Relaxed structures from a DFT study of P on B's site in Al7BN8 (Cm)

They can include metastable forms and reference structures, such as a clean host or a free molecule. Learned potentials proposed many of the starting structures, and made any amorphous part.

A periodic cell (Al42B5N48P, charge +1, net moment 1 μB), relaxed in HSE06:
96
Lattice="9.7657 0 0.0055 4.8829 -9.1373 0.0027 -0.0177 0 -10.5579" pbc="T T T"
N 8.01 -9.135 -10.517
Al 5.017 -6.094 -10.545
N 12.913 -6.098 -10.538
Al 9.884 -3.066 -10.533
N 8.011 -3.046 -10.539
Al 5.014 -0.002 -10.542
Al 7.384 -7.567 -9.735
N 10.435 -7.598 -9.686
Al 12.288 -7.598 -9.67
Al 7.359 -1.558 -9.668
Al 2.476 -1.516 -9.697
N 5.498 -7.652 -9.634
Al 2.482 -4.631 -9.644
N 5.5 -4.555 -9.631
N 10.363 -4.608 -9.625
Al 7.383 -4.539 -9.647
N 5.473 -1.56 -9.644
N 10.371 -1.513 -9.617
N 8.089 -7.262 -8.069
Al 4.939 -7.582 -7.874
Al 9.903 -7.536 -7.92
Al 4.962 -4.592 -7.859
Al 9.812 -4.579 -7.854
Al 9.757 -1.608 -7.873
Al 5.012 -1.532 -7.864
N 12.804 -7.5 -7.796
N 3.05 -4.743 -7.796
N 7.9 -4.326 -7.781
N 7.87 -1.622 -7.804
N 3.035 -1.525 -7.79
N 10.359 -9.106 -7.011
Al 12.227 -9.121 -6.984
N 5.549 -6.105 -6.987
N 10.638 -6.072 -6.997
B 12.233 -6.09 -6.987
Al 7.388 -5.966 -7.003
Al 2.472 -3.17 -6.95
N 5.69 -3.05 -7.004
N 10.41 -3.065 -6.985
B 7.326 -3.032 -7.004
N 0.754 -0.069 -6.979
P 2.47 -0.108 -6.967
N 12.756 -6.11 -5.388
N 7.849 -3.043 -5.4
Al 4.882 -6.106 -5.273
N 8.014 -6.105 -5.271
Al 9.898 -6.1 -5.262
Al 9.744 -3.067 -5.266
N 2.975 -0.08 -5.318
Al 4.925 -0.01 -5.258
N 7.969 -0.009 -5.253
N 3.122 -3.077 -5.242
Al 5.005 -3.065 -5.249
Al 0.054 -0.03 -5.19
N 5.498 -7.618 -4.362
N 10.371 -7.646 -4.355
N 5.496 -4.61 -4.359
Al 7.377 -4.604 -4.37
N 10.379 -4.556 -4.355
N 5.483 -1.515 -4.353
Al 7.364 -1.51 -4.352
Al 7.37 -7.556 -4.33
Al 12.253 -7.647 -4.347
Al 2.494 -4.573 -4.345
Al 2.472 -1.649 -4.279
N 10.367 -1.57 -4.337
Al 4.964 -7.637 -2.57
Al 9.849 -7.612 -2.57
Al 4.961 -4.567 -2.579
Al 9.844 -4.592 -2.577
Al 4.965 -1.549 -2.565
Al 9.832 -1.528 -2.552
N 12.812 -7.758 -2.513
N 7.934 -7.502 -2.524
N 7.925 -4.697 -2.542
N 3.043 -4.449 -2.51
N 3.044 -1.683 -2.48
N 7.92 -1.4 -2.516
N 5.715 -6.098 -1.749
B 7.348 -6.061 -1.737
N 10.437 -6.098 -1.72
Al 12.274 -6.104 -1.697
B 2.46 -3.073 -1.706
N 5.551 -3.06 -1.712
Al 7.389 -3.058 -1.705
N 10.598 -3.06 -1.725
N 0.674 -0.013 -1.714
Al 2.513 -0.008 -1.701
N 5.717 -0.013 -1.741
B 7.348 -0.013 -1.723
N 7.869 -6.054 -0.215
N 2.985 -3.072 -0.116
N 7.885 -0.019 -0.138
Al 9.771 -6.102 -0.006
Al 4.889 -3.069 -0.001
Al 0.012 -0.013 -0.002

A periodic cell (Al42B5N48P, charge +2), relaxed in DD-RSH-CAM:
96
Lattice="9.7657 0 0.0055 4.8829 -9.1373 0.0027 -0.0177 0 -10.5579" pbc="T T T"
Al 5.002 -6.091 -10.546
N 12.894 -6.101 -10.534
Al 9.884 -3.06 -10.543
N 8.011 -3.05 -10.538
N 3.125 -0.007 -10.539
Al 5.009 -0.006 -10.546
Al 7.354 -7.638 -9.722
Al 12.247 -7.59 -9.667
Al 2.483 -4.618 -9.656
Al 7.366 -4.532 -9.653
Al 7.363 -1.561 -9.671
Al 2.471 -1.513 -9.725
N 5.489 -7.647 -9.635
N 10.362 -7.593 -9.639
N 5.488 -4.552 -9.635
N 10.371 -4.599 -9.633
N 5.478 -1.556 -9.643
N 10.372 -1.503 -9.633
Al 4.903 -7.56 -7.89
Al 9.922 -7.613 -7.862
Al 4.954 -4.588 -7.865
Al 9.837 -4.562 -7.863
Al 9.785 -1.591 -7.888
Al 5.038 -1.537 -7.866
N 7.927 -7.755 -7.797
N 12.78 -7.497 -7.801
N 3.036 -4.71 -7.803
N 7.92 -4.44 -7.8
N 7.896 -1.654 -7.804
N 3.044 -1.394 -7.799
N 5.541 -6.105 -6.997
N 10.588 -6.086 -7.004
B 12.216 -6.09 -6.981
Al 7.366 -6.032 -6.958
Al 2.483 -3.117 -6.961
N 5.705 -3.063 -7.007
B 7.333 -3.058 -6.985
N 10.424 -3.044 -6.995
N 0.809 -0.007 -7.017
P 2.49 -0.006 -7.01
N 5.532 -0.006 -6.993
Al 7.379 -0.006 -6.982
N 12.742 -6.098 -5.405
N 7.86 -3.052 -5.408
N 3.001 -0.006 -5.406
Al 4.873 -6.095 -5.276
N 8.017 -6.098 -5.256
N 3.134 -3.051 -5.26
Al 9.756 -3.055 -5.273
Al 4.954 -0.006 -5.254
N 8.001 -0.006 -5.258
Al 9.9 -6.089 -5.246
Al 5.017 -3.061 -5.249
Al 0.085 -0.006 -5.204
N 5.502 -7.6 -4.36
N 10.376 -7.639 -4.351
Al 12.259 -7.645 -4.355
N 5.497 -4.606 -4.359
Al 7.377 -4.6 -4.356
Al 2.495 -4.549 -4.359
N 10.38 -4.543 -4.356
N 10.384 -1.55 -4.357
N 5.494 -1.511 -4.355
Al 7.376 -1.504 -4.357
Al 7.368 -7.534 -4.317
Al 2.484 -1.616 -4.319
Al 4.958 -7.631 -2.569
Al 9.853 -7.607 -2.566
Al 4.963 -4.561 -2.577
Al 9.846 -4.589 -2.574
Al 4.97 -1.543 -2.57
Al 9.841 -1.52 -2.566
N 12.809 -7.748 -2.52
N 7.932 -7.494 -2.514
N 7.924 -4.709 -2.518
N 3.041 -4.441 -2.519
N 3.049 -1.654 -2.517
N 7.927 -1.401 -2.523
N 5.718 -6.097 -1.738
B 7.34 -6.079 -1.723
N 10.436 -6.096 -1.713
Al 12.273 -6.097 -1.7
B 2.456 -3.073 -1.726
N 5.553 -3.054 -1.716
Al 7.39 -3.053 -1.704
N 10.602 -3.053 -1.735
N 0.67 -0.006 -1.718
Al 2.506 -0.006 -1.714
N 5.718 -0.006 -1.738
B 7.342 -0.006 -1.727
N 7.872 -6.088 -0.124
N 2.989 -3.063 -0.127
N 7.866 -0.007 -0.129
Al 9.772 -6.088 -0.005
Al 4.889 -3.062 -0.008
Al 9.759 -0.006 -0.007

A periodic cell (Al42B5N48P, charge +1, net moment 1 μB), relaxed in DD-RSH-CAM:
96
Lattice="9.7657 0 0.0055 4.8829 -9.1373 0.0027 -0.0177 0 -10.5579" pbc="T T T"
Al 4.994 -6.091 -10.542
N 12.886 -6.086 -10.528
Al 4.846 -3.063 -10.549
N 8.014 -3.051 -10.534
Al 9.896 -3.06 -10.547
N 3.117 -0.032 -10.523
Al 5 -0.01 -10.541
Al 7.353 -7.648 -9.714
Al 12.245 -7.585 -9.662
Al 2.505 -1.585 -9.679
Al 7.366 -1.561 -9.663
N 5.485 -7.647 -9.632
N 10.357 -7.595 -9.638
Al 2.507 -4.568 -9.626
N 5.49 -4.56 -9.637
N 10.377 -4.597 -9.635
Al 7.366 -4.533 -9.646
N 5.488 -1.55 -9.647
N 10.383 -1.508 -9.632
Al 9.91 -7.625 -7.858
Al 4.888 -7.549 -7.886
Al 4.907 -4.565 -7.872
Al 9.855 -4.565 -7.861
Al 4.977 -1.568 -7.878
Al 9.804 -1.586 -7.887
N 7.915 -7.697 -7.787
N 12.772 -7.542 -7.801
N 7.93 -4.428 -7.795
N 7.911 -1.662 -7.8
N 3.026 -1.287 -7.757
N 3.002 -4.848 -7.75
Al 2.528 -3.12 -7.075
N 5.677 -9.111 -6.998
P 7.359 -9.075 -6.981
N 5.53 -6.088 -6.997
N 10.568 -6.11 -6.994
B 12.21 -6.126 -6.976
Al 7.354 -6.004 -6.954
N 5.725 -3.064 -7.003
B 7.343 -3.058 -6.991
N 10.445 -3.044 -7.004
N 5.517 -0.027 -6.997
Al 7.366 -0.032 -6.984
N 7.871 -9.102 -5.375
N 12.736 -6.126 -5.388
N 7.873 -3.051 -5.402
Al 4.864 -6.092 -5.276
Al 5.011 -3.06 -5.261
Al 9.772 -3.054 -5.288
N 3.131 -3.049 -5.313
Al 4.945 -0.007 -5.256
N 7.987 -0.011 -5.251
Al 4.953 -9.135 -5.2
N 8.004 -6.091 -5.246
Al 9.887 -6.096 -5.245
N 5.496 -4.601 -4.36
Al 7.376 -4.591 -4.353
Al 2.495 -4.55 -4.398
N 10.378 -4.547 -4.367
Al 2.486 -1.612 -4.355
N 5.492 -1.514 -4.356
Al 7.374 -1.511 -4.356
N 10.383 -1.544 -4.369
Al 12.25 -7.651 -4.343
N 5.491 -7.594 -4.35
N 10.367 -7.643 -4.344
Al 7.358 -7.525 -4.298
Al 4.951 -7.631 -2.56
Al 9.847 -7.609 -2.558
Al 4.957 -4.559 -2.58
Al 9.844 -4.588 -2.584
N 3.038 -4.453 -2.563
N 3.046 -1.648 -2.554
Al 4.964 -1.548 -2.571
Al 9.839 -1.521 -2.575
N 12.803 -7.753 -2.509
N 7.925 -7.491 -2.496
N 7.923 -4.708 -2.515
N 7.924 -1.403 -2.521
B 2.459 -3.073 -1.759
N 10.586 -3.053 -1.757
N 5.713 -6.097 -1.734
B 7.34 -6.087 -1.713
N 10.434 -6.093 -1.715
Al 12.272 -6.084 -1.7
N 5.549 -3.055 -1.709
Al 7.386 -3.054 -1.697
N 0.668 -0.01 -1.718
Al 2.505 -0.024 -1.704
N 5.711 -0.008 -1.735
B 7.343 -0.004 -1.719
N 2.973 -3.069 -0.247
N 7.874 -6.092 -0.122
N 7.87 -0.006 -0.129
Al 9.778 -6.084 -0.001
Al 9.769 -0.014 0

A periodic cell (Al42B5N48P), relaxed in DD-RSH-CAM:
96
Lattice="9.7657 0 0.0055 4.8829 -9.1373 0.0027 -0.0177 0 -10.5579" pbc="T T T"
Al 4.896 -9.127 -10.542
Al 9.908 -9.136 -10.533
Al 4.998 -6.071 -10.524
Al 9.767 -6.062 -10.545
N 12.891 -6.072 -10.521
Al 4.832 -3.023 -10.518
N 8.047 -3.045 -10.532
Al 9.92 -3.047 -10.542
N 3.131 -0.026 -10.491
Al 7.36 -7.627 -9.671
Al 12.244 -7.57 -9.651
Al 2.535 -1.637 -9.733
N 5.604 -1.52 -9.707
Al 7.431 -1.536 -9.672
N 5.486 -7.622 -9.61
N 10.358 -7.577 -9.637
N 10.406 -4.574 -9.621
Al 2.541 -4.54 -9.61
N 5.487 -4.537 -9.627
Al 7.365 -4.509 -9.627
N 10.412 -1.492 -9.614
N 3.444 -2.48 -8.395
Al 5.021 -1.677 -7.961
Al 9.857 -7.63 -7.86
Al 4.857 -7.516 -7.859
Al 9.861 -4.559 -7.85
Al 4.863 -4.509 -7.869
Al 9.83 -1.541 -7.855
N 7.895 -7.588 -7.778
N 12.733 -7.56 -7.79
N 7.95 -4.402 -7.784
N 7.934 -1.649 -7.793
N 2.972 -4.932 -7.735
P 7.327 -9.07 -6.995
N 5.581 -9.034 -6.958
B 12.192 -6.16 -6.994
N 10.545 -6.127 -6.988
N 5.506 -6.042 -6.99
Al 2.526 -3.235 -7.045
N 5.797 -3.08 -6.981
B 7.362 -3.062 -6.978
N 10.457 -3.028 -6.988
N 5.439 -0.078 -7.03
Al 7.324 -0.05 -6.982
Al 7.335 -5.963 -6.945
N 12.727 -6.126 -5.372
N 7.892 -3.035 -5.372
N 7.845 -9.044 -5.304
Al 4.854 -6.07 -5.268
N 3.133 -3.031 -5.304
Al 5.023 -3.041 -5.267
Al 9.777 -3.033 -5.273
Al 4.899 -0.005 -5.263
Al 4.921 -9.099 -5.188
N 7.986 -6.063 -5.228
Al 9.868 -6.088 -5.243
N 7.947 0.001 -5.243
Al 2.494 -4.545 -4.396
N 10.378 -4.538 -4.364
Al 2.483 -1.566 -4.364
N 5.488 -1.5 -4.35
N 10.374 -1.516 -4.362
N 5.472 -7.565 -4.326
N 10.352 -7.636 -4.345
Al 12.232 -7.639 -4.335
Al 7.345 -7.502 -4.275
N 5.494 -4.579 -4.347
Al 7.372 -4.568 -4.336
Al 7.367 -1.499 -4.342
Al 9.843 -7.592 -2.556
Al 9.838 -4.574 -2.582
N 3.038 -4.455 -2.579
Al 4.956 -4.541 -2.568
N 3.047 -1.626 -2.562
Al 4.963 -1.535 -2.566
Al 9.843 -1.503 -2.57
N 12.8 -7.739 -2.5
Al 4.948 -7.611 -2.544
N 7.923 -7.463 -2.467
N 7.92 -4.691 -2.501
N 7.927 -1.383 -2.509
B 2.464 -3.084 -1.773
N 10.581 -3.043 -1.766
N 5.562 -9.13 -1.704
N 10.599 -9.123 -1.734
B 12.237 -9.119 -1.71
N 5.713 -6.079 -1.716
B 7.344 -6.07 -1.691
N 10.433 -6.076 -1.708
Al 12.273 -6.069 -1.691
N 5.549 -3.041 -1.698
Al 7.385 -3.036 -1.68
Al 2.518 -0.007 -1.687
N 2.963 -3.089 -0.324
N 12.79 -9.11 -0.128
N 7.877 -6.071 -0.102

A periodic cell (Al42B5N48P, charge -1, net moment 1 μB), relaxed in DD-RSH-CAM:
96
Lattice="9.7657 0 0.0055 4.8829 -9.1373 0.0027 -0.0177 0 -10.5579" pbc="T T T"
N 8.025 -9.134 -10.528
Al 5.032 -6.098 -10.549
Al 9.703 -6.138 -10.502
N 12.922 -6.104 -10.524
Al 4.877 -3.083 -10.55
N 7.999 -3.08 -10.519
Al 9.872 -3.093 -10.532
Al 5.023 -0.017 -10.545
Al 7.408 -7.572 -9.659
N 10.48 -7.639 -9.693
Al 12.306 -7.615 -9.672
Al 7.351 -1.578 -9.661
Al 2.466 -1.534 -9.729
N 5.497 -7.649 -9.634
Al 2.476 -4.642 -9.625
N 5.507 -4.569 -9.621
Al 7.403 -4.604 -9.606
N 10.362 -4.621 -9.618
N 5.476 -1.571 -9.641
N 10.352 -1.539 -9.635
N 8.34 -6.707 -8.33
Al 4.904 -7.605 -7.879
Al 9.928 -7.488 -7.928
Al 9.74 -4.655 -7.86
Al 9.707 -1.652 -7.887
N 3.013 -1.638 -7.889
Al 4.965 -1.524 -7.859
N 12.79 -7.501 -7.79
N 3.065 -4.752 -7.782
Al 4.973 -4.594 -7.848
N 7.828 -1.602 -7.799
N 7.847 -4.229 -7.732
P 2.345 -0.081 -7.412
N 10.315 -9.089 -6.994
Al 12.202 -9.111 -6.961
N 5.573 -6.134 -7.001
N 10.686 -6.066 -6.964
B 12.245 -6.079 -6.966
Al 7.413 -5.918 -7.011
Al 2.454 -3.178 -6.951
N 10.385 -3.107 -7
N 5.662 -3.032 -6.992
B 7.305 -2.995 -7
N 0.641 -0.119 -7.041
N 12.793 -6.101 -5.375
N 7.861 -3.022 -5.38
Al 4.91 -6.11 -5.275
N 8.026 -6.097 -5.273
Al 9.753 -3.073 -5.269
Al 9.748 -9.135 -5.195
Al 9.915 -6.107 -5.247
N 3.111 -3.066 -5.234
Al 4.995 -3.048 -5.241
Al 0.113 -0.041 -5.217
N 7.996 -0.006 -5.246
N 3.071 -0.037 -4.923
N 5.495 -7.613 -4.359
N 5.506 -4.602 -4.366
Al 7.389 -4.59 -4.376
Al 7.39 -7.575 -4.304
N 10.423 -7.622 -4.329
Al 12.283 -7.646 -4.342
Al 2.504 -4.566 -4.343
N 10.39 -4.561 -4.341
Al 2.494 -1.604 -4.254
N 10.367 -1.586 -4.33
N 5.524 -1.528 -4.337
Al 7.383 -1.501 -4.341
Al 4.968 -7.641 -2.573
Al 9.85 -7.601 -2.562
N 7.934 -4.674 -2.558
Al 4.965 -4.576 -2.584
Al 9.847 -4.605 -2.563
Al 4.961 -1.56 -2.569
Al 9.848 -1.538 -2.55
N 12.82 -7.765 -2.498
N 7.928 -7.442 -2.49
N 3.049 -4.473 -2.511
N 7.933 -1.403 -2.496
N 3.041 -1.732 -2.433
N 5.698 -6.101 -1.758
Al 7.417 -9.131 -1.714
B 7.364 -6.09 -1.731
N 10.435 -6.102 -1.678
Al 12.272 -6.112 -1.677
B 2.477 -3.076 -1.689
N 5.556 -3.071 -1.706
Al 7.395 -3.07 -1.694
N 10.597 -3.074 -1.714
N 0.692 -0.016 -1.718
N 5.72 -0.023 -1.741
B 7.36 -0.027 -1.719
N 7.835 -6.066 -0.263
N 2.99 -3.101 -0.118
N 7.904 -0.039 -0.132
Al 0.028 -0.022 -0.001

A periodic cell (Al42B5N48P, charge -2), relaxed in DD-RSH-CAM:
96
Lattice="9.7657 0 0.0055 4.8829 -9.1373 0.0027 -0.0177 0 -10.5579" pbc="T T T"
Al 4.965 -6.031 -10.547
N 12.857 -6.049 -10.525
Al 4.774 -2.976 -10.496
N 8.007 -3.03 -10.539
N 5.439 -7.59 -9.668
Al 7.326 -7.628 -9.73
N 10.347 -7.563 -9.653
Al 12.216 -7.553 -9.67
N 5.579 -1.478 -9.699
Al 7.404 -1.515 -9.688
N 10.324 -1.489 -9.668
N 10.361 -4.569 -9.632
Al 2.492 -4.519 -9.619
N 5.453 -4.503 -9.631
Al 7.333 -4.493 -9.632
Al 2.483 -1.474 -9.612
N 3.461 -2.43 -8.349
Al 9.82 -7.608 -7.868
Al 4.812 -7.494 -7.912
N 7.904 -7.466 -7.945
Al 4.832 -4.468 -7.877
Al 9.836 -4.536 -7.86
Al 5.031 -1.629 -7.925
Al 9.758 -1.516 -7.904
N 12.691 -7.521 -7.808
N 7.927 -4.378 -7.787
N 7.876 -1.634 -7.804
N 2.942 -4.892 -7.748
P 7.214 -9.104 -7.488
N 5.457 -9.03 -7.075
N 10.532 -6.095 -7.002
B 12.168 -6.132 -7.014
N 5.487 -6.027 -7.026
Al 7.326 -5.976 -6.977
Al 2.52 -3.192 -7.025
N 5.787 -3.067 -6.975
B 7.349 -3.053 -6.986
N 10.442 -2.991 -7.022
N 5.415 -0.034 -6.98
Al 7.304 -0.014 -6.971
N 12.739 -6.102 -5.396
N 7.906 -3.031 -5.396
N 12.867 -9.124 -5.251
Al 4.863 -6.058 -5.294
Al 9.869 -6.082 -5.254
N 3.132 -3.034 -5.283
Al 5.022 -3.026 -5.261
Al 9.786 -3.018 -5.294
Al 4.987 -9.092 -5.249
Al 9.739 -9.132 -5.158
N 7.982 -6.07 -5.248
N 8.059 -9.098 -4.547
Al 12.267 -7.621 -4.351
N 5.474 -7.546 -4.355
N 5.495 -4.572 -4.356
Al 7.375 -4.563 -4.357
Al 2.497 -4.544 -4.387
N 10.377 -4.525 -4.378
Al 7.399 -1.489 -4.356
N 10.369 -1.517 -4.377
N 10.423 -7.579 -4.345
Al 2.497 -1.574 -4.28
N 5.554 -1.53 -4.338
Al 7.364 -7.507 -4.225
Al 4.954 -7.588 -2.57
Al 9.804 -7.572 -2.594
Al 9.827 -4.557 -2.594
N 3.036 -4.482 -2.571
Al 4.942 -4.522 -2.573
Al 4.926 -1.529 -2.587
Al 9.84 -1.492 -2.586
N 12.807 -7.729 -2.506
N 7.914 -4.63 -2.526
N 3.008 -1.758 -2.471
N 7.928 -1.362 -2.511
N 7.891 -7.33 -2.414
Al 7.418 -9.134 -1.788
N 10.585 -9.106 -1.764
N 10.553 -3.037 -1.767
N 5.567 -9.112 -1.747
B 12.228 -9.104 -1.737
N 10.416 -6.064 -1.716
Al 12.256 -6.069 -1.701
N 5.686 -6.047 -1.728
B 7.342 -6.046 -1.68
B 2.457 -3.034 -1.717
N 5.522 -3.02 -1.682
Al 7.359 -3.009 -1.691
N 12.768 -9.091 -0.15
N 2.912 -3.06 -0.247
N 7.843 -6.023 -0.12
Al 4.894 -9.109 -0.028
N 8.036 -9.126 -0.044
Al 9.904 -9.111 -0.009
Al 9.746 -6.056 -0.001
Al 9.905 -3.04 -0.005

A periodic cell (Al42B5N48P, charge -3, net moment 1 μB), relaxed in DD-RSH-CAM:
96
Lattice="9.7657 0 0.0055 4.8829 -9.1373 0.0027 -0.0177 0 -10.5579" pbc="T T T"
Al 9.656 -6.136 -10.466
N 12.893 -6.066 -10.539
N 8.003 -3.066 -10.528
Al 9.879 -3.072 -10.533
Al 4.844 -3.033 -10.549
N 5.416 -7.602 -9.694
N 10.493 -7.636 -9.712
Al 12.312 -7.594 -9.694
Al 7.378 -1.555 -9.672
Al 2.493 -1.506 -9.679
N 5.533 -1.534 -9.685
N 10.356 -1.507 -9.651
Al 7.351 -7.62 -9.607
Al 2.469 -4.599 -9.622
Al 7.379 -4.582 -9.606
N 10.355 -4.602 -9.623
N 5.479 -4.527 -9.633
N 8.409 -6.672 -8.39
N 3.217 -1.967 -8.094
Al 4.864 -7.553 -7.909
Al 9.96 -7.504 -7.933
Al 9.722 -4.657 -7.867
Al 4.935 -4.534 -7.859
Al 9.747 -1.602 -7.889
Al 4.959 -1.549 -7.899
N 12.744 -7.493 -7.808
N 3.034 -4.808 -7.773
N 7.85 -1.606 -7.813
N 7.843 -4.257 -7.734
P 7.074 -8.727 -7.366
N 10.316 -9.102 -6.987
Al 12.21 -9.122 -6.971
N 5.53 -6.069 -7.024
N 10.672 -6.063 -6.963
B 12.233 -6.081 -6.998
Al 7.394 -6.016 -7.03
Al 2.478 -3.167 -7.007
N 10.392 -3.092 -7.017
N 5.712 -3.023 -6.99
B 7.31 -3.013 -7.01
N 0.483 -0.024 -7.043
N 12.793 -6.1 -5.375
N 7.886 -3.017 -5.383
Al 4.903 -6.089 -5.296
N 8.025 -6.077 -5.273
Al 9.909 -6.092 -5.255
N 3.113 -3.06 -5.254
Al 9.769 -3.058 -5.291
Al 5.001 -3.036 -5.265
Al 9.762 -9.133 -5.17
N 12.848 -9.135 -5.231
Al 0.075 -0.009 -5.234
N 3.201 -0.03 -4.562
N 5.488 -7.592 -4.372
Al 2.502 -4.562 -4.366
N 5.507 -4.588 -4.377
Al 7.391 -4.573 -4.389
N 10.367 -1.56 -4.353
Al 7.387 -7.558 -4.308
N 10.437 -7.588 -4.331
Al 12.279 -7.627 -4.344
N 10.389 -4.546 -4.346
N 5.552 -1.546 -4.343
Al 7.391 -1.507 -4.346
Al 2.495 -1.613 -4.243
Al 4.966 -7.616 -2.584
Al 9.809 -7.584 -2.581
Al 4.949 -4.552 -2.599
N 7.923 -4.633 -2.568
Al 9.83 -4.592 -2.565
Al 4.93 -1.541 -2.596
Al 9.849 -1.527 -2.567
N 12.817 -7.751 -2.501
N 7.892 -7.364 -2.474
N 3.039 -4.492 -2.542
N 7.936 -1.388 -2.504
N 3.017 -1.777 -2.426
Al 7.428 -9.121 -1.769
N 5.674 -6.069 -1.773
N 0.696 0 -1.751
N 5.709 -0.004 -1.769
B 7.344 -6.076 -1.72
N 10.403 -6.093 -1.672
Al 12.243 -6.098 -1.686
B 2.472 -3.062 -1.682
N 10.574 -3.064 -1.726
N 5.541 -3.048 -1.716
Al 7.382 -3.047 -1.696
B 7.359 -0.007 -1.734
N 7.793 -6.045 -0.248
N 2.962 -3.091 -0.171
N 7.914 -0.018 -0.162
N 8.04 -9.119 -0.018
Al 5.019 -6.05 -0.016
Al 0.033 -0.001 -0.029
Al 5.037 -0.002 -0.008

A periodic cell (Al42B5N48P, charge -4), relaxed in DD-RSH-CAM:
96
Lattice="9.7657 0 0.0055 4.8829 -9.1373 0.0027 -0.0177 0 -10.5579" pbc="T T T"
N 12.878 -6.063 -10.523
N 7.999 -3.081 -10.512
Al 9.876 -3.086 -10.514
Al 4.812 -3.032 -10.511
Al 5.016 -0.009 -10.549
Al 9.623 -6.158 -10.403
N 10.511 -7.658 -9.695
N 5.386 -7.609 -9.705
Al 12.332 -7.602 -9.666
Al 7.383 -1.566 -9.657
Al 2.497 -1.531 -9.655
N 5.547 -1.534 -9.681
Al 7.325 -7.625 -9.566
Al 2.462 -4.589 -9.594
Al 7.36 -4.594 -9.576
N 10.35 -4.61 -9.606
N 5.459 -4.532 -9.619
N 10.359 -1.517 -9.631
N 8.467 -6.609 -8.439
N 3.313 -2.226 -8.211
Al 4.934 -7.56 -7.875
Al 9.951 -7.54 -7.921
Al 9.683 -4.712 -7.858
Al 4.955 -1.577 -7.897
Al 9.755 -1.61 -7.861
N 12.762 -7.517 -7.787
Al 4.88 -4.501 -7.848
N 7.857 -1.622 -7.802
N 2.994 -4.869 -7.746
N 7.82 -4.281 -7.713
P 7.093 -8.625 -7.353
N 10.324 -9.133 -6.974
Al 7.341 -6.136 -7.04
B 12.224 -6.126 -6.994
N 5.476 -6.012 -6.999
Al 2.461 -3.221 -7.012
N 10.382 -3.122 -7.005
N 5.718 -3.023 -6.964
B 7.299 -3.04 -6.996
N 0.474 -0.042 -7.014
Al 7.342 -0.002 -6.963
N 10.66 -6.106 -6.94
N 7.881 -3.03 -5.36
Al 4.88 -6.089 -5.282
N 8.012 -6.09 -5.265
N 12.774 -6.122 -5.339
N 3.099 -3.074 -5.253
Al 9.758 -3.075 -5.28
Al 4.991 -3.048 -5.254
Al 9.891 -6.112 -5.243
Al 0.066 -0.021 -5.226
Al 4.866 -0.011 -5.167
N 7.953 -0.014 -5.209
N 3.191 -0.042 -4.544
N 5.473 -7.6 -4.358
Al 2.486 -4.579 -4.357
N 5.492 -4.592 -4.353
Al 7.377 -4.589 -4.387
Al 7.371 -7.569 -4.307
N 10.42 -7.606 -4.31
Al 12.263 -7.643 -4.322
N 10.374 -4.563 -4.331
N 5.537 -1.56 -4.325
N 10.355 -1.575 -4.339
Al 7.378 -1.523 -4.33
Al 2.481 -1.625 -4.241
Al 4.952 -7.627 -2.571
Al 9.79 -7.595 -2.561
Al 4.931 -4.557 -2.582
N 7.904 -4.644 -2.559
Al 4.915 -1.555 -2.579
Al 9.835 -1.543 -2.557
N 12.801 -7.764 -2.479
N 7.872 -7.375 -2.464
Al 9.809 -4.61 -2.547
N 3.02 -4.507 -2.536
N 7.922 -1.403 -2.487
N 3.002 -1.791 -2.426
Al 7.417 -9.134 -1.755
N 5.652 -6.077 -1.765
N 5.695 -0.016 -1.755
B 7.323 -6.087 -1.707
Al 12.219 -6.107 -1.661
B 2.459 -3.078 -1.68
N 5.523 -3.057 -1.689
Al 7.365 -3.063 -1.675
N 10.55 -3.078 -1.719
N 0.685 -0.017 -1.744
B 7.352 -0.018 -1.714
N 10.378 -6.108 -1.642
N 7.764 -6.052 -0.242
N 2.938 -3.104 -0.199
N 7.914 -0.033 -0.152
N 8.031 -9.13 0
Al 5.001 -6.053 -0.004
Al 0.029 -0.013 -0.017
